Relaxed point defects in CdAsK (P4/nmm)

Each is one defect in a periodic cell, named by the atoms that it adds and removes. Nearby atoms may have rearranged, and its site needn't be the most stable one. Unless it was free, the lattice is the bulk crystal's, which may come from another functional.

One Cd vacancy (As20Cd19K20), relaxed in r2SCAN:
59
Lattice="4.5691 9.1382 -7.9253 4.5691 9.1382 7.9253 9.1382 -4.5691 7.9253" pbc="T T T"
As 5.58 10.279 -6.266
K 5.709 5.74 -2.775
K 5.689 10.307 -2.769
As 3.425 3.558 -1.659
As 7.981 7.999 -1.632
As 8.011 12.562 -1.632
Cd 5.564 3.286 -0.002
Cd 3.415 5.744 -0.03
Cd 7.924 5.671 -0.01
Cd 12.532 5.699 0.03
Cd 5.692 8.013 0.009
Cd 10.263 7.976 -0.009
Cd 7.996 10.28 0
Cd 10.3 12.548 0.009
Cd 8.068 14.89 -0.01
As 5.675 5.701 1.61
As 10.206 5.703 1.613
As 5.714 10.295 1.632
As 10.277 10.265 1.632
As 10.316 14.86 1.61
As 5.843 1.144 1.659
K 3.428 -1.023 2.671
K 3.426 3.307 2.671
K 7.995 3.426 2.763
K 12.566 3.428 2.763
K 7.97 7.973 2.769
K 12.537 7.994 2.775
K 12.561 12.547 2.779
K 8.022 12.588 2.769
K 14.867 10.277 5.147
K 14.832 14.853 5.147
K 5.734 1.116 5.156
K 10.281 1.141 5.162
K 5.713 5.683 5.15
K 10.279 5.712 5.162
K 5.831 10.28 5.255
K 10.161 10.281 5.255
As 8.006 -1.178 6.315
As 8.004 3.352 6.313
As 12.557 3.501 6.313
As 7.998 7.864 6.266
As 12.555 8.032 6.315
As 12.545 12.554 6.3
Cd 10.421 -1.29 7.927
Cd 8.036 1.07 7.935
Cd 8.008 5.678 7.895
Cd 12.525 5.783 7.935
Cd 14.867 8.016 7.917
Cd 5.859 8.137 7.923
Cd 10.14 8.143 7.927
Cd 14.85 12.565 7.898
Cd 10.28 3.427 7.953
Cd 12.598 10.293 7.955
As 14.924 10.289 9.538
As 10.291 1.123 9.551
As 10.269 5.731 9.551
K 12.569 3.445 10.704
K 12.593 7.998 10.7
As 12.585 3.438 14.225
